Relaxed structures from a DFT study of CH3CCH adsorbed on Si-terminated IrSi(011) (axes b < a < c)

They can include metastable forms and reference structures, such as a clean host or a free molecule. Learned potentials proposed many of the starting structures, and made any amorphous part.

A slab (C3H4Ir48Si48), relaxed in rev-vdW-DF2 with the first 48 atoms held:
103
Lattice="13.176 0 0 -5.5698 11.9409 0 0 0 25" pbc="T T F"
Si 6.923 2.416 6
Si -0.296 2.818 6
Si 2.237 5.401 6
Si 8.194 5.803 6
Si -2.449 8.386 6
Si 3.507 8.788 6
Si 6.04 11.371 6
Si -1.179 11.774 6
Ir 0.398 0.6 6.788
Ir 4.62 2.107 6.788
Ir 8.888 3.585 6.788
Ir -0.066 5.092 6.788
Ir 4.201 6.571 6.788
Ir 8.423 8.078 6.788
Ir -0.485 9.556 6.788
Ir 3.737 11.063 6.788
Ir 6.696 0.194 7.05
Ir 10.963 1.672 7.05
Ir 2.009 3.179 7.05
Ir 6.277 4.657 7.05
Ir -2.677 6.164 7.05
Ir 1.59 7.643 7.05
Ir 5.812 9.15 7.05
Ir -3.096 10.628 7.05
Si 2.703 0.961 7.837
Si 8.66 1.364 7.837
Si 11.193 3.947 7.837
Si 3.973 4.349 7.837
Si 6.506 6.932 7.837
Si -0.713 7.334 7.837
Si 1.82 9.917 7.837
Si 7.777 10.319 7.837
Si 12.434 0.724 8.916
Si 5.215 1.126 8.916
Si 7.747 3.709 8.916
Si 0.528 4.111 8.916
Si 3.061 6.694 8.916
Si 9.018 7.096 8.916
Si -1.625 9.68 8.916
Si 4.331 10.082 8.916
Ir 10.131 0.415 9.704
Ir 1.222 1.894 9.704
Ir 5.444 3.401 9.704
Ir 9.712 4.879 9.704
Ir 0.758 6.386 9.704
Ir 5.025 7.864 9.704
Ir -3.929 9.371 9.704
Ir 0.339 10.849 9.704
Ir 7.519 1.495 9.91
Ir -1.377 2.97 9.905
Ir 2.84 4.487 9.915
Ir -1.854 7.471 9.906
Ir 2.425 8.941 9.909
Ir 6.639 10.475 9.932
Ir -2.258 11.929 9.907
Ir 7.13 5.975 9.95
Si 3.506 2.268 10.742
Si 9.506 2.636 10.723
Si -1.174 5.247 10.728
Si 4.815 5.632 10.731
Si 7.307 8.276 10.676
Si 0.124 8.619 10.726
Si 2.626 11.218 10.731
Si -4.531 11.6 10.724
Si 0.096 2.113 11.879
Si 6.111 2.432 11.884
Si 8.57 5.023 11.865
Si 1.417 5.432 11.876
Si 3.894 8.035 11.892
Si -3.297 8.436 11.893
Si -0.794 11.058 11.878
Si 5.222 11.394 11.863
Ir 6.241 4.756 12.542
Ir -2.56 6.207 12.539
Ir 5.931 9.162 12.499
Ir 6.832 0.231 12.583
Ir 10.963 1.799 12.556
Ir 2.14 3.227 12.591
Ir 1.573 7.78 12.556
Ir -3.098 10.762 12.575
Ir 7.921 7.197 12.664
Ir 7.456 11.784 12.739
Ir 4.168 1.293 12.785
Ir 8.36 2.817 12.784
Ir -0.517 4.292 12.794
Ir 3.645 5.811 12.771
Ir -1.038 8.806 12.778
Ir 3.29 10.247 12.779
Si 9.09 0.583 13.407
Si 1.823 1.003 13.411
Si 4.393 3.568 13.429
Si 10.331 3.991 13.405
Si -0.308 6.576 13.396
Si 0.944 9.96 13.408
Si 8.198 9.61 13.506
Si 5.606 6.896 13.566
C 7.666 8.229 14.62
C 6.16 8.36 14.562
H 5.62 8.893 15.356
H 9.426 7.521 15.656
C 8.333 7.547 15.777
H 7.971 6.51 15.886
H 8.095 8.086 16.712

A slab (C3H4Ir48Si48), relaxed in rev-vdW-DF2 with the first 48 atoms held:
103
Lattice="13.176 0 0 -5.5698 11.9409 0 0 0 25" pbc="T T F"
Si 6.923 2.416 6
Si -0.296 2.818 6
Si 2.237 5.401 6
Si 8.194 5.803 6
Si -2.449 8.386 6
Si 3.507 8.788 6
Si 6.04 11.371 6
Si -1.179 11.774 6
Ir 0.398 0.6 6.788
Ir 4.62 2.107 6.788
Ir 8.888 3.585 6.788
Ir -0.066 5.092 6.788
Ir 4.201 6.571 6.788
Ir 8.423 8.078 6.788
Ir -0.485 9.556 6.788
Ir 3.737 11.063 6.788
Ir 6.696 0.194 7.05
Ir 10.963 1.672 7.05
Ir 2.009 3.179 7.05
Ir 6.277 4.657 7.05
Ir -2.677 6.164 7.05
Ir 1.59 7.643 7.05
Ir 5.812 9.15 7.05
Ir -3.096 10.628 7.05
Si 2.703 0.961 7.837
Si 8.66 1.364 7.837
Si 11.193 3.947 7.837
Si 3.973 4.349 7.837
Si 6.506 6.932 7.837
Si -0.713 7.334 7.837
Si 1.82 9.917 7.837
Si 7.777 10.319 7.837
Si 12.434 0.724 8.916
Si 5.215 1.126 8.916
Si 7.747 3.709 8.916
Si 0.528 4.111 8.916
Si 3.061 6.694 8.916
Si 9.018 7.096 8.916
Si -1.625 9.68 8.916
Si 4.331 10.082 8.916
Ir 10.131 0.415 9.704
Ir 1.222 1.894 9.704
Ir 5.444 3.401 9.704
Ir 9.712 4.879 9.704
Ir 0.758 6.386 9.704
Ir 5.025 7.864 9.704
Ir -3.929 9.371 9.704
Ir 0.339 10.849 9.704
Ir 7.531 1.507 9.92
Ir 2.831 4.485 9.905
Ir 7.106 5.952 9.911
Ir -1.851 7.493 9.869
Ir 2.417 8.937 9.918
Ir 6.636 10.459 9.907
Ir -2.26 11.925 9.909
Ir -1.362 2.985 9.953
Si -1.155 5.286 10.649
Si 3.527 2.263 10.727
Si 4.806 5.633 10.727
Si 7.308 8.239 10.71
Si 2.621 11.224 10.738
Si -4.551 11.588 10.729
Si 9.495 2.645 10.782
Si 0.129 8.605 10.75
Si 0.08 2.018 11.857
Si 6.152 2.459 11.896
Si 8.556 5.056 11.894
Si 1.353 5.42 11.89
Si 3.833 8.059 11.886
Si -3.277 8.436 11.854
Si -0.79 11.053 11.886
Si 5.213 11.413 11.886
Ir -2.565 6.196 12.357
Ir 2.14 3.194 12.529
Ir 5.917 9.185 12.539
Ir 6.835 0.246 12.594
Ir 10.923 1.761 12.569
Ir 6.251 4.801 12.57
Ir 1.519 7.729 12.601
Ir -3.104 10.761 12.576
Ir -0.579 4.147 12.653
Ir 4.188 1.3 12.782
Ir 3.625 5.81 12.768
Ir 7.957 7.268 12.753
Ir -1.057 8.8 12.785
Ir 3.272 10.245 12.782
Ir 7.466 11.768 12.787
Ir 8.389 2.882 12.868
Si 9.077 0.59 13.441
Si 1.846 1.001 13.417
Si 4.38 3.582 13.39
Si 5.609 6.983 13.393
Si 8.183 9.534 13.402
Si 0.939 9.941 13.407
Si -0.473 6.545 13.542
Si 10.335 4.133 13.626
C -0.387 5.06 14.696
C -1.429 4.11 14.891
H 0.555 4.874 15.232
H 11.231 2.177 15.738
H -0.208 2.576 15.822
C -1.227 2.995 15.883
H -1.362 3.398 16.901

A slab (C3H4Ir48Si48), relaxed in rev-vdW-DF2 with the first 48 atoms held:
103
Lattice="13.176 0 0 -5.5698 11.9409 0 0 0 25" pbc="T T F"
Si 6.923 2.416 6
Si -0.296 2.818 6
Si 2.237 5.401 6
Si 8.194 5.803 6
Si -2.449 8.386 6
Si 3.507 8.788 6
Si 6.04 11.371 6
Si -1.179 11.774 6
Ir 0.398 0.6 6.788
Ir 4.62 2.107 6.788
Ir 8.888 3.585 6.788
Ir -0.066 5.092 6.788
Ir 4.201 6.571 6.788
Ir 8.423 8.078 6.788
Ir -0.485 9.556 6.788
Ir 3.737 11.063 6.788
Ir 6.696 0.194 7.05
Ir 10.963 1.672 7.05
Ir 2.009 3.179 7.05
Ir 6.277 4.657 7.05
Ir -2.677 6.164 7.05
Ir 1.59 7.643 7.05
Ir 5.812 9.15 7.05
Ir -3.096 10.628 7.05
Si 2.703 0.961 7.837
Si 8.66 1.364 7.837
Si 11.193 3.947 7.837
Si 3.973 4.349 7.837
Si 6.506 6.932 7.837
Si -0.713 7.334 7.837
Si 1.82 9.917 7.837
Si 7.777 10.319 7.837
Si 12.434 0.724 8.916
Si 5.215 1.126 8.916
Si 7.747 3.709 8.916
Si 0.528 4.111 8.916
Si 3.061 6.694 8.916
Si 9.018 7.096 8.916
Si -1.625 9.68 8.916
Si 4.331 10.082 8.916
Ir 10.131 0.415 9.704
Ir 1.222 1.894 9.704
Ir 5.444 3.401 9.704
Ir 9.712 4.879 9.704
Ir 0.758 6.386 9.704
Ir 5.025 7.864 9.704
Ir -3.929 9.371 9.704
Ir 0.339 10.849 9.704
Ir 7.52 1.503 9.906
Ir -1.379 2.977 9.915
Ir 2.832 4.484 9.908
Ir 7.108 5.953 9.911
Ir 2.443 8.954 9.931
Ir 6.635 10.455 9.905
Ir -2.261 11.926 9.906
Ir -1.842 7.498 9.954
Si 3.513 2.263 10.725
Si 9.504 2.643 10.742
Si -1.175 5.251 10.731
Si 4.812 5.628 10.729
Si 7.3 8.237 10.723
Si 0.17 8.629 10.677
Si 2.614 11.246 10.724
Si -4.564 11.602 10.728
Si 0.078 2.087 11.876
Si 6.111 2.458 11.877
Si 8.548 5.071 11.885
Si 1.387 5.432 11.892
Si 3.873 8.054 11.864
Si -3.32 8.392 11.863
Si -0.779 11.019 11.892
Si 5.234 11.426 11.88
Ir -2.576 6.167 12.536
Ir 1.55 7.753 12.502
Ir -3.109 10.747 12.538
Ir 6.815 0.246 12.571
Ir 10.949 1.808 12.59
Ir 2.139 3.22 12.557
Ir 6.25 4.792 12.582
Ir 5.925 9.201 12.557
Ir -1.077 8.717 12.662
Ir 3.28 10.241 12.739
Ir 4.172 1.285 12.775
Ir 8.339 2.828 12.785
Ir -0.521 4.264 12.771
Ir 3.649 5.817 12.776
Ir 7.946 7.271 12.782
Ir 7.469 11.791 12.794
Si 9.068 0.581 13.41
Si 1.844 1.005 13.396
Si 4.382 3.568 13.407
Si 10.306 3.994 13.43
Si 5.615 6.987 13.407
Si 8.178 9.554 13.405
Si 0.999 10.005 13.512
Si -0.364 6.508 13.567
C 0.738 7.612 14.588
C -0.03 8.916 14.589
H -0.696 9.179 15.422
H 2.184 6.33 15.559
C 1.688 7.301 15.709
H 2.469 8.078 15.785
H 1.145 7.272 16.67

A slab (C3H4Ir48Si48), relaxed in rev-vdW-DF2 with the first 48 atoms held:
103
Lattice="13.176 0 0 -5.5698 11.9409 0 0 0 25" pbc="T T F"
Si 6.923 2.416 6
Si -0.296 2.818 6
Si 2.237 5.401 6
Si 8.194 5.803 6
Si -2.449 8.386 6
Si 3.507 8.788 6
Si 6.04 11.371 6
Si -1.179 11.774 6
Ir 0.398 0.6 6.788
Ir 4.62 2.107 6.788
Ir 8.888 3.585 6.788
Ir -0.066 5.092 6.788
Ir 4.201 6.571 6.788
Ir 8.423 8.078 6.788
Ir -0.485 9.556 6.788
Ir 3.737 11.063 6.788
Ir 6.696 0.194 7.05
Ir 10.963 1.672 7.05
Ir 2.009 3.179 7.05
Ir 6.277 4.657 7.05
Ir -2.677 6.164 7.05
Ir 1.59 7.643 7.05
Ir 5.812 9.15 7.05
Ir -3.096 10.628 7.05
Si 2.703 0.961 7.837
Si 8.66 1.364 7.837
Si 11.193 3.947 7.837
Si 3.973 4.349 7.837
Si 6.506 6.932 7.837
Si -0.713 7.334 7.837
Si 1.82 9.917 7.837
Si 7.777 10.319 7.837
Si 12.434 0.724 8.916
Si 5.215 1.126 8.916
Si 7.747 3.709 8.916
Si 0.528 4.111 8.916
Si 3.061 6.694 8.916
Si 9.018 7.096 8.916
Si -1.625 9.68 8.916
Si 4.331 10.082 8.916
Ir 10.131 0.415 9.704
Ir 1.222 1.894 9.704
Ir 5.444 3.401 9.704
Ir 9.712 4.879 9.704
Ir 0.758 6.386 9.704
Ir 5.025 7.864 9.704
Ir -3.929 9.371 9.704
Ir 0.339 10.849 9.704
Ir 7.518 1.501 9.909
Ir -1.375 2.97 9.903
Ir 2.834 4.475 9.917
Ir 7.114 5.972 9.923
Ir -1.854 7.464 9.91
Ir 2.43 8.944 9.906
Ir 6.643 10.472 9.948
Ir -2.243 11.938 9.869
Si 9.491 2.662 10.723
Si -1.17 5.244 10.726
Si 4.819 5.629 10.739
Si 0.135 8.613 10.71
Si 2.615 11.221 10.73
Si -4.546 11.639 10.659
Si 3.497 2.262 10.752
Si 7.307 8.236 10.789
Si 0.105 2.024 11.896
Si 6.107 2.467 11.886
Si 8.563 5.124 11.895
Si 1.446 5.391 11.886
Si 3.909 8.065 11.889
Si -3.274 8.4 11.889
Si -0.779 11.048 11.853
Si 5.173 11.379 11.861
Ir -3.109 10.744 12.353
Ir 10.923 1.803 12.518
Ir 1.585 7.757 12.539
Ir 6.824 0.246 12.574
Ir 2.125 3.157 12.607
Ir 6.268 4.809 12.596
Ir -2.531 6.205 12.569
Ir 5.92 9.165 12.6
Ir 7.376 11.69 12.685
Ir 4.181 1.272 12.787
Ir 8.341 2.856 12.78
Ir -0.507 4.251 12.768
Ir 3.664 5.812 12.786
Ir -1.017 8.794 12.753
Ir 3.273 10.253 12.789
Ir 8.003 7.327 12.865
Si 9.062 0.609 13.406
Si 4.372 3.565 13.409
Si 10.33 3.995 13.387
Si -0.281 6.546 13.389
Si 5.637 6.989 13.446
Si 0.943 9.957 13.4
Si 1.895 0.839 13.556
Si 8.321 9.611 13.616
C 0.536 0.307 14.776
C 7.75 10.884 14.864
H -0.072 2.344 15.221
H 6.902 10.66 15.525
C -0.136 1.335 15.654
H 11.979 1.095 15.829
H 0.383 1.36 16.627

A slab (C3H4Ir48Si48), relaxed in rev-vdW-DF2 with the first 48 atoms held:
103
Lattice="13.176 0 0 -5.5698 11.9409 0 0 0 25" pbc="T T F"
Si 6.923 2.416 6
Si -0.296 2.818 6
Si 2.237 5.401 6
Si 8.194 5.803 6
Si -2.449 8.386 6
Si 3.507 8.788 6
Si 6.04 11.371 6
Si -1.179 11.774 6
Ir 0.398 0.6 6.788
Ir 4.62 2.107 6.788
Ir 8.888 3.585 6.788
Ir -0.066 5.092 6.788
Ir 4.201 6.571 6.788
Ir 8.423 8.078 6.788
Ir -0.485 9.556 6.788
Ir 3.737 11.063 6.788
Ir 6.696 0.194 7.05
Ir 10.963 1.672 7.05
Ir 2.009 3.179 7.05
Ir 6.277 4.657 7.05
Ir -2.677 6.164 7.05
Ir 1.59 7.643 7.05
Ir 5.812 9.15 7.05
Ir -3.096 10.628 7.05
Si 2.703 0.961 7.837
Si 8.66 1.364 7.837
Si 11.193 3.947 7.837
Si 3.973 4.349 7.837
Si 6.506 6.932 7.837
Si -0.713 7.334 7.837
Si 1.82 9.917 7.837
Si 7.777 10.319 7.837
Si 12.434 0.724 8.916
Si 5.215 1.126 8.916
Si 7.747 3.709 8.916
Si 0.528 4.111 8.916
Si 3.061 6.694 8.916
Si 9.018 7.096 8.916
Si -1.625 9.68 8.916
Si 4.331 10.082 8.916
Ir 10.131 0.415 9.704
Ir 1.222 1.894 9.704
Ir 5.444 3.401 9.704
Ir 9.712 4.879 9.704
Ir 0.758 6.386 9.704
Ir 5.025 7.864 9.704
Ir -3.929 9.371 9.704
Ir 0.339 10.849 9.704
Ir 7.521 1.498 9.908
Ir -1.377 2.969 9.904
Ir 2.836 4.488 9.91
Ir 7.118 5.96 9.903
Ir 2.429 8.944 9.91
Ir 6.642 10.456 9.913
Ir -2.259 11.93 9.912
Ir -1.846 7.475 9.956
Si 3.512 2.268 10.739
Si 9.512 2.651 10.728
Si -1.183 5.254 10.729
Si 4.819 5.64 10.727
Si 7.319 8.235 10.745
Si 0.153 8.621 10.732
Si -4.552 11.604 10.743
Si 2.631 11.225 10.75
Si 0.103 2.13 11.874
Si 6.132 2.48 11.875
Si 8.651 5.091 11.898
Si 1.446 5.477 11.877
Si 3.916 8.113 11.883
Si -3.236 8.475 11.868
Si -0.771 11.096 11.884
Si 5.256 11.441 11.887
Ir 6.302 4.829 12.545
Ir 6.851 0.276 12.596
Ir 10.969 1.839 12.564
Ir 2.155 3.269 12.57
Ir 1.614 7.806 12.592
Ir 5.968 9.234 12.595
Ir -3.076 10.804 12.595
Ir 8.365 2.861 12.748
Ir -2.579 6.284 12.677
Ir 4.196 1.346 12.806
Ir -0.525 4.312 12.756
Ir 3.693 5.858 12.792
Ir 7.995 7.317 12.81
Ir -0.988 8.84 12.772
Ir 3.319 10.297 12.811
Ir 7.495 11.834 12.805
Si 9.105 0.645 13.424
Si 1.862 1.06 13.411
Si 4.418 3.629 13.403
Si -0.26 6.581 13.402
Si 5.666 7.012 13.407
Si 8.216 9.599 13.416
Si 0.976 10.001 13.409
Si 10.361 3.955 13.64
C 10.117 6.102 14.711
C 10.068 4.859 15.236
H -3.238 7.021 15.291
C 9.759 4.447 16.636
H 8.884 3.777 16.664
H 10.6 3.893 17.084
H 9.546 5.321 17.272
